Relaxed point defects in TiCs2I6 (Fm-3m)

Each is one defect in a periodic cell, named by the atoms that it adds and removes. Nearby atoms may have rearranged, and its site needn't be the most stable one. Unless it was free, the lattice is the bulk crystal's, which may come from another functional.

One interstitial H atom (Cs12HI36Ti6, charge +1), relaxed in r2SCAN:
55
Lattice="11.6484 -5.8242 5.8242 11.6484 5.8242 -5.8242 5.8242 11.6484 5.8242" pbc="T T T"
I 11.618 5.87 -3.116
Cs 14.58 8.748 -2.756
I 3.007 0.059 0.005
Ti 22.903 0.096 0.005
H 4.028 1.431 0.014
I 11.674 2.764 -0.033
I 5.784 2.947 0.028
I 17.538 3.021 0.048
I 8.528 5.701 -0.008
I 14.733 5.785 0.005
Ti 17.504 5.804 0.04
I 20.271 5.794 0.025
I 17.505 8.566 0.031
I 11.671 8.84 0.021
Ti 11.661 11.613 0.02
I 14.44 11.659 0.011
I 17.707 14.889 0.01
I 11.684 -0.016 2.738
I 23.34 11.605 2.744
I 5.808 5.776 2.784
I 17.482 5.788 2.8
Cs 8.811 8.612 2.837
I 11.671 11.611 2.773
Cs 8.776 2.849 2.946
Cs 14.56 2.875 2.885
Cs 14.596 8.705 2.91
Cs 20.417 8.711 2.904
Cs 14.579 14.465 2.946
Cs 20.343 2.935 3
I 11.675 5.753 3.024
I 17.51 11.658 3.02
Cs 20.497 14.487 2.982
I 17.445 -0.052 3.091
I 5.855 -0.025 3.083
I 23.303 5.762 3.077
I 11.571 -3.054 5.81
I 14.682 -0.123 5.84
I 17.44 2.735 5.843
I 11.694 2.999 5.821
I 8.917 5.775 5.81
Ti 11.683 5.765 5.784
I 14.449 5.781 5.807
I 11.669 8.544 5.785
I 23.29 8.559 5.82
I 17.499 8.877 5.793
I 14.733 11.641 5.797
Ti 17.5 11.647 5.783
I 20.268 11.629 5.809
I 26.131 11.573 5.843
Ti 17.413 0.022 5.85
I 20.534 5.773 5.856
Cs 14.521 8.789 8.644
Cs 20.368 8.76 8.601
Cs 14.538 2.834 8.701
I 17.438 5.88 8.946

One interstitial H atom (Cs12HI36Ti6, charge -1), loosely relaxed in r2SCAN:
55
Lattice="11.6484 -5.8242 5.8242 11.6484 5.8242 -5.8242 5.8242 11.6484 5.8242" pbc="T T T"
I 11.606 5.875 -3.063
Cs 14.427 3.048 -3.048
Cs 8.827 2.944 -2.945
Cs 14.525 8.651 -2.945
I 8.888 -0.009 0.008
I 14.414 0 0
I 2.749 0.053 -0.048
I 11.649 2.769 0
I 5.829 3.052 -0.011
I 17.46 3.055 -0.003
Ti 5.824 5.819 0
I 8.592 5.827 0.015
I 14.703 5.825 0.004
Ti 17.473 5.812 -0.005
I 20.24 5.826 0.008
I 17.464 8.592 -0.006
I 11.632 8.88 0.016
Ti 11.648 11.649 0.005
I 14.416 11.634 -0.003
I 17.432 14.722 -0.049
I 20.35 -0.108 0.114
I 11.652 -0.002 2.77
I 5.809 5.807 2.769
I 17.482 5.817 2.772
I 23.284 11.649 2.768
I 11.653 11.659 2.773
Cs 20.458 2.841 2.892
Cs 8.723 2.923 2.899
Cs 14.573 2.9 2.925
Cs 14.548 8.747 2.898
Cs 20.396 8.722 2.923
Cs 8.865 -3.046 3.046
Cs 14.531 -2.982 2.983
Cs 8.693 8.777 2.997
I 5.84 -0.015 3.057
I 17.448 -0.024 3.06
I 11.639 5.828 3.053
I 23.323 5.859 3.065
I 17.475 11.645 3.053
H 10.554 -4.732 4.749
Ti 11.504 -5.677 5.689
I 14.71 0.032 5.843
I 17.5 2.761 5.794
I 11.656 3.05 5.828
I 8.877 5.816 5.822
Ti 11.648 5.827 5.834
I 14.415 5.816 5.82
I 20.533 5.807 5.795
I 11.662 8.59 5.838
I 17.477 8.878 5.823
Ti 17.477 11.646 5.825
I 11.754 -2.87 5.94
I 23.273 8.59 5.851
I 17.57 5.726 8.704
Cs 14.636 2.936 8.811

One interstitial H atom (Cs12HI36Ti6, atomic moments summing to 0.9 μB), relaxed in r2SCAN:
55
Lattice="11.6484 -5.8242 5.8242 11.6484 5.8242 -5.8242 5.8242 11.6484 5.8242" pbc="T T T"
I 11.648 5.808 -3.088
Cs 8.782 2.896 -2.898
Cs 14.554 8.711 -2.907
H 21.759 1.41 -0.051
I 14.424 -0.004 0.004
I 20.461 0.062 -0.035
I 11.661 2.771 -0.014
I 5.836 3.038 -0.031
I 17.476 3.078 -0.007
Ti 5.818 5.789 -0.028
I 8.587 5.821 -0.016
I 14.702 5.832 -0.009
I 20.234 5.842 -0.002
Ti 17.469 5.851 0
I 17.464 8.619 -0.001
I 11.634 8.901 -0.016
I 14.43 11.644 -0.014
I 17.54 14.51 0.011
I 5.8 5.799 2.737
I 11.661 11.675 2.745
I 23.29 11.665 2.741
I 11.635 0.007 2.757
I 17.459 5.853 2.77
Cs 8.747 2.922 2.904
Cs 14.549 2.921 2.907
Cs 8.739 8.713 2.892
Cs 14.548 8.736 2.905
Cs 20.404 8.753 2.891
Cs 20.399 14.556 2.902
I 17.48 -0.003 3.03
Cs 20.335 2.98 2.993
I 11.651 5.818 3.018
I 23.309 5.838 3.033
I 5.824 0.033 3.052
I 17.49 11.629 3.054
I 11.528 -3.047 5.771
I 14.684 -0.062 5.774
I 17.436 2.745 5.804
I 11.675 3.048 5.801
I 8.889 5.79 5.792
Ti 11.64 5.832 5.79
I 14.418 5.834 5.807
Ti 23.328 5.85 5.806
I 20.549 5.883 5.805
I 11.64 8.593 5.774
I 23.358 8.632 5.794
I 17.467 8.882 5.831
Ti 6.05 11.417 5.803
I 8.768 11.6 5.813
Ti 17.482 11.65 5.817
I 14.704 11.67 5.795
Cs 14.49 8.795 8.613
Cs 14.576 2.886 8.652
Cs 20.406 8.718 8.687
I 17.497 5.745 8.873
